Relaxed structures from a DFT study of Zr(NEtMe)4 adsorbed on TiN(111), with a full layer of NH in the places of the next N

They can include metastable forms and reference structures, such as a clean host or a free molecule. Learned potentials proposed many of the starting structures, and made any amorphous part.

A slab (C12H51N80O19Ti76Zr), relaxed in r2SCAN+rVV10 with the first 76 atoms held:
239
Lattice="13.0203 0 0 -6.5102 11.2759 0 0 0 34" pbc="T T F"
O 1.713 0.198 5
O 6.853 0.791 5
O 11.992 1.385 5
O 4.112 1.978 5
O 9.251 2.572 5
O 1.371 3.165 5
O 6.51 3.759 5
O -1.371 4.352 5
O 3.769 4.946 5
O 8.909 5.539 5
O 1.028 6.133 5
O 6.168 6.726 5
O -1.713 7.319 5
O 3.426 7.913 5
O -4.454 8.506 5
O 0.685 9.1 5
O 5.825 9.693 5
O -2.056 10.287 5
O 3.084 10.88 5
Ti 3.426 0.396 5.95
Ti 8.566 0.989 5.95
Ti 0.685 1.583 5.95
Ti 5.825 2.176 5.95
Ti 10.964 2.769 5.95
Ti 3.084 3.363 5.95
Ti 8.223 3.957 5.95
Ti 0.343 4.55 5.95
Ti 5.482 5.143 5.95
Ti -2.398 5.737 5.95
Ti 2.741 6.33 5.95
Ti 7.881 6.924 5.95
Ti 0 7.517 5.95
Ti 5.14 8.111 5.95
Ti -2.741 8.704 5.95
Ti 2.398 9.298 5.95
Ti -5.482 9.891 5.95
Ti -0.343 10.485 5.95
Ti 4.797 11.078 5.95
N 0 0 7.17
N 5.14 0.594 7.17
N 10.279 1.187 7.17
N 2.398 1.78 7.17
N 7.538 2.374 7.17
N -0.343 2.967 7.17
N 4.797 3.561 7.17
N 9.937 4.154 7.17
N 2.056 4.748 7.17
N 7.195 5.341 7.17
N -0.685 5.935 7.17
N 4.454 6.528 7.17
N -3.426 7.122 7.17
N 1.713 7.715 7.17
N 6.853 8.309 7.17
N -1.028 8.902 7.17
N 4.112 9.495 7.17
N -3.769 10.089 7.17
N 1.371 10.682 7.17
Ti 1.713 0.198 8.389
Ti 6.853 0.791 8.389
Ti 11.992 1.385 8.389
Ti 4.112 1.978 8.389
Ti 9.251 2.572 8.389
Ti 1.371 3.165 8.389
Ti 6.51 3.759 8.389
Ti -1.371 4.352 8.389
Ti 3.769 4.946 8.389
Ti 8.909 5.539 8.389
Ti 1.028 6.133 8.389
Ti 6.168 6.726 8.389
Ti -1.713 7.319 8.389
Ti 3.426 7.913 8.389
Ti -4.454 8.506 8.389
Ti 0.685 9.1 8.389
Ti 5.825 9.693 8.389
Ti -2.056 10.287 8.389
Ti 3.084 10.88 8.389
N 3.427 0.396 9.609
N 8.568 0.988 9.608
N 0.687 1.583 9.61
N 5.825 2.177 9.61
N 10.966 2.769 9.609
N 3.085 3.363 9.611
N 8.224 3.958 9.609
N 0.344 4.549 9.61
N 5.482 5.144 9.611
N -2.398 5.737 9.609
N 2.742 6.33 9.611
N 7.881 6.924 9.61
N 0.001 7.518 9.609
N 5.14 8.11 9.611
N -2.741 8.704 9.609
N 2.4 9.298 9.61
N -5.482 9.891 9.609
N -0.341 10.485 9.608
N 4.798 11.078 9.61
Ti 0.002 -0.001 10.83
Ti 5.143 0.593 10.828
Ti 10.282 1.188 10.829
Ti 2.402 1.779 10.834
Ti 7.542 2.373 10.826
Ti -0.339 2.967 10.833
Ti 4.798 3.561 10.835
Ti 9.941 4.154 10.83
Ti 2.058 4.746 10.834
Ti 7.196 5.342 10.833
Ti -0.683 5.934 10.829
Ti 4.457 6.528 10.838
Ti -3.424 7.122 10.829
Ti 1.715 7.718 10.829
Ti 6.855 8.309 10.834
Ti -1.027 8.904 10.83
Ti 4.113 9.496 10.832
Ti -3.767 10.09 10.831
Ti 1.372 10.682 10.834
N 6.854 0.791 12.047
N 11.994 1.383 12.049
N 9.254 2.571 12.046
N 6.51 3.76 12.049
N 8.911 5.54 12.048
N 1.028 6.131 12.046
N -1.715 7.319 12.046
N -2.054 10.287 12.05
N 1.715 0.198 12.05
N 4.112 1.979 12.051
N 1.374 3.166 12.055
N -1.368 4.352 12.051
N 3.771 4.943 12.057
N 6.168 6.725 12.056
N 3.425 7.915 12.052
N -4.452 8.505 12.05
N 0.688 9.101 12.05
N 5.826 9.693 12.051
N 3.086 10.878 12.051
Ti 3.433 0.396 13.281
Ti 8.572 0.989 13.275
Ti 0.691 1.582 13.281
Ti 5.831 2.172 13.272
Ti 10.965 2.77 13.279
Ti 3.081 3.37 13.3
Ti 8.226 3.951 13.273
Ti 0.34 4.55 13.29
Ti 5.481 5.148 13.301
Ti -2.399 5.736 13.283
Ti 2.739 6.329 13.278
Ti 7.881 6.924 13.286
Ti 0 7.52 13.269
Ti 5.143 8.111 13.287
Ti -2.743 8.703 13.281
Ti 2.401 9.293 13.294
Ti -5.478 9.897 13.28
Ti -0.341 10.482 13.284
Ti 4.801 11.08 13.281
N 7.203 5.334 14.348
N -0.685 5.94 14.346
N 1.374 10.686 14.347
N 0.003 0.001 14.357
N 5.144 0.594 14.356
N 10.281 1.187 14.355
N 2.403 1.778 14.357
N 7.541 2.372 14.351
N -0.344 2.964 14.351
N 4.804 3.557 14.354
N 9.936 4.153 14.352
N 2.052 4.75 14.362
N 4.452 6.532 14.352
N -3.425 7.121 14.358
N 1.712 7.708 14.354
N 6.856 8.311 14.355
N -1.026 8.899 14.353
N 4.115 9.495 14.36
N -3.767 10.089 14.354
H 0.007 0.001 15.372
H 5.152 0.588 15.371
H 10.288 1.19 15.369
H 2.419 1.754 15.371
H 7.549 2.366 15.366
H -0.348 2.912 15.364
H 4.852 3.478 15.363
H 9.942 4.148 15.367
H 2.002 4.807 15.378
H 7.256 5.296 15.358
H -0.674 5.984 15.357
H 4.378 6.589 15.364
H -3.418 7.12 15.372
H 1.647 7.669 15.366
H 6.878 8.343 15.369
H -1.042 8.885 15.367
H 4.139 9.513 15.374
H -3.761 10.087 15.369
H 1.373 10.726 15.359
H 6.305 6.58 16.675
H -0.41 4.47 16.762
H 5.369 5.111 16.765
H 2.457 9.074 16.801
H 0.74 9.402 16.818
H 1.416 2.953 16.901
H 3.754 3.78 17.016
H 5.217 8.676 17.287
C 5.708 5.962 17.363
H 8.608 0.096 17.534
C 1.614 9.263 17.477
H -0.342 6.022 17.612
C -0.046 4.972 17.671
C 1.787 3.453 17.813
N 1.392 4.847 17.802
N 4.554 6.723 17.807
H 3.6 2.262 17.905
C 3.295 3.31 17.89
H 7.452 4.909 18.103
C 4.911 8.087 18.167
C 1.869 10.565 18.236
N 1.409 8.09 18.303
Zr 2.607 6.412 18.438
H -0.578 4.517 18.524
C 6.593 5.457 18.5
H -0.664 8.406 18.585
H 4.057 8.611 18.619
H 1.316 2.929 18.663
H 3.691 3.779 18.798
H 0.998 10.871 18.818
H 5.726 8.135 18.902
H 2.714 10.462 18.922
H 6.979 6.277 19.109
H 6.031 4.787 19.154
C 0.248 8.186 19.164
H 0.078 7.24 19.688
H 0.347 8.961 19.935
H 1.012 4.86 20.528
N 2.763 6.007 20.458
H 4.68 6.791 20.642
C 1.741 5.307 21.209
C 3.848 6.497 21.291
H 3.126 8.518 21.564
H 2.176 4.494 21.81
H 4.23 5.678 21.924
H 1.188 5.959 21.899
C 3.469 7.682 22.178
H 4.327 8.014 22.767
H 2.669 7.424 22.873

A slab (C12H51N80O19Ti76Zr), relaxed in r2SCAN+rVV10 with the first 76 atoms held:
239
Lattice="13.0203 0 0 -6.5102 11.2759 0 0 0 34" pbc="T T F"
O 1.713 0.198 5
O 6.853 0.791 5
O 11.992 1.385 5
O 4.112 1.978 5
O 9.251 2.572 5
O 1.371 3.165 5
O 6.51 3.759 5
O -1.371 4.352 5
O 3.769 4.946 5
O 8.909 5.539 5
O 1.028 6.133 5
O 6.168 6.726 5
O -1.713 7.319 5
O 3.426 7.913 5
O -4.454 8.506 5
O 0.685 9.1 5
O 5.825 9.693 5
O -2.056 10.287 5
O 3.084 10.88 5
Ti 3.426 0.396 5.95
Ti 8.566 0.989 5.95
Ti 0.685 1.583 5.95
Ti 5.825 2.176 5.95
Ti 10.964 2.769 5.95
Ti 3.084 3.363 5.95
Ti 8.223 3.957 5.95
Ti 0.343 4.55 5.95
Ti 5.482 5.143 5.95
Ti -2.398 5.737 5.95
Ti 2.741 6.33 5.95
Ti 7.881 6.924 5.95
Ti 0 7.517 5.95
Ti 5.14 8.111 5.95
Ti -2.741 8.704 5.95
Ti 2.398 9.298 5.95
Ti -5.482 9.891 5.95
Ti -0.343 10.485 5.95
Ti 4.797 11.078 5.95
N 0 0 7.17
N 5.14 0.594 7.17
N 10.279 1.187 7.17
N 2.398 1.78 7.17
N 7.538 2.374 7.17
N -0.343 2.967 7.17
N 4.797 3.561 7.17
N 9.937 4.154 7.17
N 2.056 4.748 7.17
N 7.195 5.341 7.17
N -0.685 5.935 7.17
N 4.454 6.528 7.17
N -3.426 7.122 7.17
N 1.713 7.715 7.17
N 6.853 8.309 7.17
N -1.028 8.902 7.17
N 4.112 9.495 7.17
N -3.769 10.089 7.17
N 1.371 10.682 7.17
Ti 1.713 0.198 8.389
Ti 6.853 0.791 8.389
Ti 11.992 1.385 8.389
Ti 4.112 1.978 8.389
Ti 9.251 2.572 8.389
Ti 1.371 3.165 8.389
Ti 6.51 3.759 8.389
Ti -1.371 4.352 8.389
Ti 3.769 4.946 8.389
Ti 8.909 5.539 8.389
Ti 1.028 6.133 8.389
Ti 6.168 6.726 8.389
Ti -1.713 7.319 8.389
Ti 3.426 7.913 8.389
Ti -4.454 8.506 8.389
Ti 0.685 9.1 8.389
Ti 5.825 9.693 8.389
Ti -2.056 10.287 8.389
Ti 3.084 10.88 8.389
N 3.427 0.396 9.609
N 8.566 0.989 9.609
N 0.687 1.584 9.609
N 5.825 2.176 9.609
N 10.965 2.77 9.608
N 3.084 3.364 9.609
N 8.224 3.957 9.609
N 0.344 4.551 9.609
N 5.483 5.144 9.61
N -2.398 5.737 9.609
N 2.742 6.332 9.611
N 7.882 6.924 9.61
N 0.002 7.518 9.61
N 5.141 8.111 9.611
N -2.741 8.704 9.609
N 2.399 9.297 9.611
N -5.481 9.891 9.61
N -0.342 10.484 9.61
N 4.798 11.077 9.609
Ti 0.005 0.003 10.827
Ti 5.142 0.594 10.829
Ti 10.279 1.188 10.829
Ti 2.4 1.78 10.834
Ti 7.538 2.374 10.83
Ti -0.341 2.969 10.83
Ti 4.798 3.561 10.828
Ti 9.938 4.155 10.829
Ti 2.058 4.749 10.832
Ti 7.198 5.343 10.833
Ti -0.682 5.935 10.832
Ti 4.457 6.529 10.836
Ti -3.423 7.121 10.831
Ti 1.715 7.716 10.835
Ti 6.857 8.308 10.831
Ti -1.027 8.902 10.828
Ti 4.112 9.494 10.834
Ti -3.766 10.091 10.834
Ti 1.374 10.682 10.834
N 6.853 0.791 12.049
N 11.995 1.387 12.044
N 4.114 1.978 12.049
N 9.251 2.571 12.047
N 6.51 3.757 12.048
N -1.369 4.353 12.048
N 3.769 4.946 12.05
N -1.712 7.32 12.049
N 5.829 9.692 12.045
N -2.055 10.287 12.049
N 1.713 0.198 12.054
N 1.37 3.167 12.051
N 8.909 5.54 12.051
N 1.029 6.133 12.052
N 6.17 6.728 12.054
N 3.428 7.915 12.058
N -4.455 8.505 12.051
N 0.688 9.099 12.053
N 3.081 10.879 12.052
Ti 3.426 0.397 13.283
Ti 8.567 0.987 13.285
Ti 0.687 1.585 13.288
Ti 5.825 2.174 13.283
Ti 10.968 2.772 13.275
Ti 3.087 3.368 13.278
Ti 8.228 3.952 13.279
Ti 0.345 4.551 13.284
Ti 5.484 5.139 13.277
Ti -2.398 5.735 13.279
Ti 2.741 6.333 13.286
Ti 7.878 6.925 13.293
Ti -0.002 7.518 13.282
Ti 5.146 8.108 13.293
Ti -2.741 8.702 13.279
Ti 2.406 9.298 13.305
Ti -5.483 9.897 13.287
Ti -0.347 10.482 13.275
Ti 4.793 11.083 13.261
N 13.011 -0.001 14.348
N 10.283 1.188 14.341
N 2.403 1.783 14.35
N 7.196 5.332 14.345
N 5.139 0.592 14.355
N 7.54 2.372 14.357
N -0.343 2.966 14.358
N 4.799 3.561 14.355
N 9.938 4.152 14.354
N 2.058 4.748 14.357
N -0.686 5.934 14.355
N 4.457 6.524 14.355
N -3.425 7.12 14.353
N 1.712 7.714 14.361
N 6.853 8.313 14.361
N -1.03 8.902 14.355
N 4.122 9.5 14.352
N -3.768 10.088 14.354
N 1.366 10.683 14.355
H 12.925 0.019 15.357
H 5.14 0.587 15.37
H 10.294 1.222 15.353
H 2.437 1.802 15.362
H 7.539 2.372 15.371
H -0.355 2.98 15.373
H 4.799 3.558 15.37
H 9.945 4.148 15.368
H 2.06 4.742 15.372
H 7.18 5.295 15.358
H -0.687 5.931 15.369
H 4.462 6.498 15.369
H -3.386 7.105 15.366
H 1.681 7.704 15.375
H 6.919 8.375 15.375
H -1.027 8.901 15.37
H 4.264 9.549 15.356
H -3.729 10.067 15.367
H 1.3 10.682 15.366
H 3.002 10.751 16.515
H 7.989 6.584 16.728
H 3.507 8.169 16.738
H -5.135 11.056 16.758
H 1.04 1.492 16.963
H 6.281 6.865 16.958
H -3.532 8.428 17.054
H 11.243 1.161 17.297
C 1.431 0.605 17.483
C 7.248 6.911 17.474
H 9.577 1.679 17.613
C 3.327 10.81 17.566
H 2.504 0.778 17.678
C 3.803 8.453 17.759
N 4.332 9.803 17.84
C 10.336 0.935 17.866
N 7.528 8.285 17.857
C -4.067 8.524 18.013
H 4.557 7.719 18.086
H 2.43 10.604 18.175
H 7.05 4.911 18.301
H 2.93 8.32 18.415
H -3.88 9.536 18.388
H 0.96 3.093 18.639
C 7.238 5.932 18.647
Zr 6.242 9.746 18.61
N 0.704 0.282 18.693
H -3.594 7.828 18.721
H 10.581 1.041 18.927
H -0.644 2.632 19.221
H 8.193 5.934 19.175
H 6.458 6.203 19.363
C 0.418 2.642 19.473
C 0.917 1.23 19.77
H 1.994 1.282 20.012
H 0.557 3.287 20.344
N 5.873 9.281 20.576
H 3.803 9.385 20.561
H 0.412 0.844 20.66
H 7.906 8.79 20.774
C 4.611 9.278 21.291
C 6.992 8.825 21.377
H 6.825 7.81 21.77
H 4.465 8.303 21.787
H 11.076 0.092 21.852
H 7.2 9.482 22.232
C 4.482 10.389 22.331
H 3.515 10.334 22.835
H 5.257 10.318 23.096

A slab (C12H51N80O19Ti76Zr), relaxed in r2SCAN+rVV10 with the first 76 atoms held:
239
Lattice="13.0203 0 0 -6.5102 11.2759 0 0 0 34" pbc="T T F"
O 1.713 0.198 5
O 6.853 0.791 5
O 11.992 1.385 5
O 4.112 1.978 5
O 9.251 2.572 5
O 1.371 3.165 5
O 6.51 3.759 5
O -1.371 4.352 5
O 3.769 4.946 5
O 8.909 5.539 5
O 1.028 6.133 5
O 6.168 6.726 5
O -1.713 7.319 5
O 3.426 7.913 5
O -4.454 8.506 5
O 0.685 9.1 5
O 5.825 9.693 5
O -2.056 10.287 5
O 3.084 10.88 5
Ti 3.426 0.396 5.95
Ti 8.566 0.989 5.95
Ti 0.685 1.583 5.95
Ti 5.825 2.176 5.95
Ti 10.964 2.769 5.95
Ti 3.084 3.363 5.95
Ti 8.223 3.957 5.95
Ti 0.343 4.55 5.95
Ti 5.482 5.143 5.95
Ti -2.398 5.737 5.95
Ti 2.741 6.33 5.95
Ti 7.881 6.924 5.95
Ti 0 7.517 5.95
Ti 5.14 8.111 5.95
Ti -2.741 8.704 5.95
Ti 2.398 9.298 5.95
Ti -5.482 9.891 5.95
Ti -0.343 10.485 5.95
Ti 4.797 11.078 5.95
N 0 0 7.17
N 5.14 0.594 7.17
N 10.279 1.187 7.17
N 2.398 1.78 7.17
N 7.538 2.374 7.17
N -0.343 2.967 7.17
N 4.797 3.561 7.17
N 9.937 4.154 7.17
N 2.056 4.748 7.17
N 7.195 5.341 7.17
N -0.685 5.935 7.17
N 4.454 6.528 7.17
N -3.426 7.122 7.17
N 1.713 7.715 7.17
N 6.853 8.309 7.17
N -1.028 8.902 7.17
N 4.112 9.495 7.17
N -3.769 10.089 7.17
N 1.371 10.682 7.17
Ti 1.713 0.198 8.389
Ti 6.853 0.791 8.389
Ti 11.992 1.385 8.389
Ti 4.112 1.978 8.389
Ti 9.251 2.572 8.389
Ti 1.371 3.165 8.389
Ti 6.51 3.759 8.389
Ti -1.371 4.352 8.389
Ti 3.769 4.946 8.389
Ti 8.909 5.539 8.389
Ti 1.028 6.133 8.389
Ti 6.168 6.726 8.389
Ti -1.713 7.319 8.389
Ti 3.426 7.913 8.389
Ti -4.454 8.506 8.389
Ti 0.685 9.1 8.389
Ti 5.825 9.693 8.389
Ti -2.056 10.287 8.389
Ti 3.084 10.88 8.389
N 3.428 0.395 9.609
N 8.566 0.989 9.61
N 0.686 1.583 9.609
N 5.827 2.177 9.609
N 10.965 2.769 9.609
N 3.085 3.364 9.609
N 8.223 3.956 9.61
N 0.344 4.551 9.609
N 5.483 5.144 9.609
N -2.398 5.737 9.61
N 2.741 6.331 9.61
N 7.881 6.924 9.61
N 0.001 7.518 9.611
N 5.14 8.111 9.609
N -2.74 8.704 9.61
N 2.398 9.298 9.61
N -5.481 9.891 9.609
N -0.342 10.484 9.611
N 4.798 11.078 9.609
Ti 0.002 0.001 10.829
Ti 5.143 0.596 10.828
Ti 10.281 1.186 10.832
Ti 2.402 1.781 10.829
Ti 7.541 2.374 10.834
Ti -0.339 2.967 10.828
Ti 4.799 3.561 10.83
Ti 9.937 4.152 10.828
Ti 2.057 4.749 10.834
Ti 7.198 5.34 10.832
Ti -0.681 5.935 10.832
Ti 4.457 6.529 10.828
Ti -3.426 7.124 10.833
Ti 1.715 7.716 10.836
Ti 6.854 8.31 10.833
Ti -1.026 8.902 10.834
Ti 4.113 9.496 10.83
Ti -3.766 10.088 10.833
Ti 1.372 10.683 10.832
N 1.713 0.198 12.047
N 11.995 1.384 12.048
N 4.114 1.979 12.047
N 1.371 3.166 12.05
N -1.367 4.351 12.044
N 3.772 4.947 12.048
N 8.907 5.537 12.049
N 6.168 6.726 12.049
N 3.427 7.914 12.049
N 5.826 9.695 12.049
N 6.854 0.79 12.05
N 9.252 2.572 12.053
N 6.513 3.76 12.052
N 1.027 6.133 12.056
N -1.712 7.323 12.052
N -4.453 8.507 12.054
N 0.685 9.099 12.055
N -2.054 10.285 12.051
N 3.084 10.88 12.052
Ti 3.432 0.399 13.273
Ti 8.57 0.991 13.286
Ti 0.689 1.583 13.279
Ti 5.826 2.178 13.279
Ti 10.967 2.769 13.275
Ti 3.087 3.361 13.278
Ti 8.227 3.959 13.295
Ti 0.346 4.552 13.293
Ti 5.482 5.144 13.282
Ti -2.4 5.739 13.264
Ti 2.742 6.332 13.279
Ti 7.88 6.927 13.284
Ti 0 7.513 13.298
Ti 5.135 8.11 13.277
Ti -2.743 8.7 13.298
Ti 2.399 9.302 13.284
Ti -5.48 9.892 13.284
Ti -0.341 10.486 13.283
Ti 4.801 11.077 13.282
N -0.342 2.967 14.349
N 9.946 4.159 14.349
N 6.85 8.309 14.349
N -3.766 10.096 14.348
N 0.003 0.001 14.357
N 5.14 0.595 14.354
N 10.284 1.189 14.354
N 2.401 1.78 14.352
N 7.537 2.374 14.354
N 4.798 3.561 14.354
N 2.063 4.746 14.351
N 7.197 5.343 14.358
N -0.69 5.93 14.353
N 4.455 6.528 14.356
N -3.425 7.116 14.352
N 1.717 7.716 14.357
N -1.028 8.903 14.362
N 4.114 9.495 14.355
N 1.372 10.684 14.357
H 0.006 0.002 15.372
H 5.142 0.599 15.368
H 10.3 1.177 15.369
H 2.41 1.779 15.366
H 7.515 2.352 15.367
H -0.337 2.932 15.361
H 4.804 3.558 15.369
H 10.029 4.146 15.359
H 2.119 4.747 15.364
H 7.176 5.357 15.373
H -0.815 5.89 15.36
H 4.457 6.529 15.37
H -3.469 7.032 15.364
H 1.751 7.714 15.371
H 6.808 8.322 15.362
H -1.023 8.921 15.377
H 4.118 9.495 15.37
H -3.743 10.143 15.359
H 1.376 10.683 15.372
H 0.449 4.72 16.592
H -4.567 8.783 16.652
H 8.542 4.229 16.779
H -0.069 7.275 16.778
H 6.951 6.942 17.016
H -2.868 8.545 16.966
H 8.961 2.54 17.068
H -1.315 3.035 17.281
C -3.856 8.49 17.439
C 8.539 3.441 17.543
H 0.336 2.499 17.644
C 0.092 4.644 17.631
H 7.481 3.233 17.766
C -0.374 7.005 17.8
N 8.899 7.119 17.84
C -0.428 3.242 17.887
N -0.909 5.658 17.892
C 7.477 6.854 17.981
H -1.125 7.745 18.115
H -3.736 10.511 18.225
H 0.973 4.829 18.27
H 7.304 5.838 18.351
H 0.497 7.141 18.46
Zr -2.826 5.698 18.64
C -3.918 9.495 18.588
N 9.302 3.845 18.704
H 6.982 7.538 18.686
H -0.711 3.11 18.935
H -4.896 9.486 19.074
H 9.72 1.883 19.316
H -3.166 9.258 19.344
C 9.365 2.836 19.744
H 7.267 2.24 19.788
C 8.04 2.602 20.468
H 10.115 3.15 20.477
N -2.493 6.202 20.607
H -0.422 6.178 20.619
H 8.471 6.609 20.761
H 7.689 3.532 20.92
H 8.159 1.858 21.258
C -1.242 6.303 21.333
C -3.644 6.632 21.378
H -3.529 7.665 21.742
H -1.139 7.315 21.762
H -1.135 4.261 22.045
H 9.183 5.992 22.249
C -1.082 5.274 22.45
H -0.118 5.394 22.949
H -1.861 5.376 23.208

A slab (C12H51N80O19Ti76Zr), relaxed in r2SCAN+rVV10 with the first 76 atoms held:
239
Lattice="13.0203 0 0 -6.5102 11.2759 0 0 0 34" pbc="T T F"
O 1.713 0.198 5
O 6.853 0.791 5
O 11.992 1.385 5
O 4.112 1.978 5
O 9.251 2.572 5
O 1.371 3.165 5
O 6.51 3.759 5
O -1.371 4.352 5
O 3.769 4.946 5
O 8.909 5.539 5
O 1.028 6.133 5
O 6.168 6.726 5
O -1.713 7.319 5
O 3.426 7.913 5
O -4.454 8.506 5
O 0.685 9.1 5
O 5.825 9.693 5
O -2.056 10.287 5
O 3.084 10.88 5
Ti 3.426 0.396 5.95
Ti 8.566 0.989 5.95
Ti 0.685 1.583 5.95
Ti 5.825 2.176 5.95
Ti 10.964 2.769 5.95
Ti 3.084 3.363 5.95
Ti 8.223 3.957 5.95
Ti 0.343 4.55 5.95
Ti 5.482 5.143 5.95
Ti -2.398 5.737 5.95
Ti 2.741 6.33 5.95
Ti 7.881 6.924 5.95
Ti 0 7.517 5.95
Ti 5.14 8.111 5.95
Ti -2.741 8.704 5.95
Ti 2.398 9.298 5.95
Ti -5.482 9.891 5.95
Ti -0.343 10.485 5.95
Ti 4.797 11.078 5.95
N 0 0 7.17
N 5.14 0.594 7.17
N 10.279 1.187 7.17
N 2.398 1.78 7.17
N 7.538 2.374 7.17
N -0.343 2.967 7.17
N 4.797 3.561 7.17
N 9.937 4.154 7.17
N 2.056 4.748 7.17
N 7.195 5.341 7.17
N -0.685 5.935 7.17
N 4.454 6.528 7.17
N -3.426 7.122 7.17
N 1.713 7.715 7.17
N 6.853 8.309 7.17
N -1.028 8.902 7.17
N 4.112 9.495 7.17
N -3.769 10.089 7.17
N 1.371 10.682 7.17
Ti 1.713 0.198 8.389
Ti 6.853 0.791 8.389
Ti 11.992 1.385 8.389
Ti 4.112 1.978 8.389
Ti 9.251 2.572 8.389
Ti 1.371 3.165 8.389
Ti 6.51 3.759 8.389
Ti -1.371 4.352 8.389
Ti 3.769 4.946 8.389
Ti 8.909 5.539 8.389
Ti 1.028 6.133 8.389
Ti 6.168 6.726 8.389
Ti -1.713 7.319 8.389
Ti 3.426 7.913 8.389
Ti -4.454 8.506 8.389
Ti 0.685 9.1 8.389
Ti 5.825 9.693 8.389
Ti -2.056 10.287 8.389
Ti 3.084 10.88 8.389
N 3.426 0.396 9.61
N 8.566 0.99 9.608
N 0.686 1.583 9.61
N 5.826 2.176 9.609
N 10.966 2.77 9.609
N 3.084 3.363 9.61
N 8.224 3.957 9.61
N 0.343 4.55 9.611
N 5.484 5.143 9.61
N -2.398 5.737 9.611
N 2.742 6.33 9.609
N 7.882 6.923 9.61
N 0.001 7.518 9.61
N 5.141 8.111 9.608
N -2.74 8.704 9.61
N 2.399 9.298 9.609
N -5.481 9.891 9.61
N -0.343 10.485 9.609
N 4.799 11.078 9.608
Ti 0.002 0.001 10.833
Ti 5.141 0.595 10.831
Ti 10.281 1.186 10.829
Ti 2.4 1.781 10.836
Ti 7.541 2.375 10.833
Ti -0.338 2.967 10.832
Ti 4.798 3.562 10.829
Ti 9.937 4.155 10.831
Ti 2.057 4.747 10.834
Ti 7.198 5.34 10.833
Ti -0.682 5.937 10.832
Ti 4.46 6.528 10.828
Ti -3.425 7.122 10.834
Ti 1.715 7.716 10.831
Ti 6.855 8.31 10.831
Ti -1.027 8.902 10.835
Ti 4.115 9.494 10.828
Ti -3.767 10.088 10.83
Ti 1.371 10.682 10.827
N 6.852 0.791 12.047
N 11.996 1.384 12.05
N 9.25 2.574 12.049
N -1.368 4.354 12.047
N 3.772 4.945 12.048
N 3.429 7.914 12.046
N 5.826 9.693 12.05
N -2.057 10.287 12.05
N 3.084 10.879 12.044
N 1.713 0.198 12.052
N 4.113 1.979 12.05
N 1.369 3.165 12.056
N 6.512 3.76 12.053
N 8.91 5.537 12.053
N 1.026 6.133 12.052
N 6.168 6.726 12.05
N -1.711 7.319 12.055
N -4.454 8.507 12.05
N 0.686 9.099 12.05
Ti 3.43 0.393 13.282
Ti 8.563 0.992 13.275
Ti 0.685 1.586 13.296
Ti 5.823 2.178 13.28
Ti 10.962 2.764 13.267
Ti 3.085 3.36 13.281
Ti 8.229 3.958 13.298
Ti 0.344 4.55 13.293
Ti 5.481 5.143 13.284
Ti -2.394 5.74 13.287
Ti 2.744 6.333 13.27
Ti 7.878 6.923 13.277
Ti 0.001 7.516 13.295
Ti 5.14 8.112 13.284
Ti -2.74 8.705 13.285
Ti 2.399 9.303 13.277
Ti -5.479 9.89 13.281
Ti -0.339 10.488 13.278
Ti 4.801 11.076 13.278
N 10.278 1.184 14.338
N 9.945 4.153 14.349
N 2.061 4.752 14.344
N 1.72 7.717 14.342
N 5.141 0.593 14.354
N 2.402 1.779 14.356
N 7.539 2.372 14.356
N -0.348 2.969 14.359
N 4.796 3.561 14.358
N 7.195 5.342 14.358
N -0.684 5.932 14.367
N 4.451 6.529 14.355
N -3.43 7.121 14.351
N 6.854 8.308 14.354
N -1.026 8.906 14.354
N 4.111 9.497 14.355
N -3.768 10.088 14.359
N 1.373 10.685 14.353
N -6.51 11.275 14.357
H 10.24 1.131 15.349
H 5.146 0.592 15.369
H 2.416 1.76 15.37
H 7.518 2.36 15.37
H -0.47 2.979 15.367
H 4.802 3.555 15.373
H 10.06 4.136 15.356
H 2.108 4.762 15.355
H 7.194 5.343 15.372
H -0.661 5.923 15.385
H 4.45 6.527 15.37
H -3.475 7.112 15.363
H 1.782 7.717 15.352
H 6.855 8.304 15.369
H -1.034 8.948 15.367
H 4.116 9.499 15.37
H -3.767 10.087 15.373
H 1.376 10.683 15.368
H -6.497 11.255 15.372
H 9.455 2.538 16.631
H 11.646 1.337 16.721
H -2.017 7.432 16.75
H 0.347 7.933 16.749
H 1.153 3.492 16.763
H 2.045 6.115 16.945
H 9.174 4.977 17.036
H 2.778 3.808 17.379
H 2.021 2.218 17.609
C 9.666 2.948 17.632
C 1.827 3.302 17.612
H 2.647 7.644 17.592
C 11.709 1.75 17.739
H 7.827 4.063 17.704
C 1.912 6.849 17.743
C 0.51 7.426 17.715
N 11.097 3.07 17.839
C 8.9 4.246 17.8
C -1.834 7.098 17.782
N -0.543 6.45 17.92
H -0.253 1.777 18.01
H -2.651 6.425 18.061
H 9.265 2.206 18.347
H 11.22 1.03 18.416
H -1.913 7.983 18.435
H 0.426 8.217 18.482
Zr -0.651 4.515 18.675
H 2.126 6.356 18.693
H 9.077 4.683 18.788
N 1.25 3.776 18.851
H 2.71 1.535 19.679
H 3.106 4.027 19.792
C 2.109 3.606 20.006
H -0.796 7.414 20.388
C 2.261 2.155 20.457
H 10.853 2.767 20.453
N -1.268 4.667 20.639
H 1.284 1.735 20.706
H 1.689 4.19 20.831
H 0.71 6.579 20.769
C -2.012 3.549 21.2
C -0.261 6.879 21.173
H 2.899 2.09 21.34
H 10.018 3.863 21.565
C -1.051 5.678 21.656
H -0.083 7.568 21.999
H -1.48 3.102 22.053
H -2.021 6.018 22.058
H -0.524 5.219 22.51
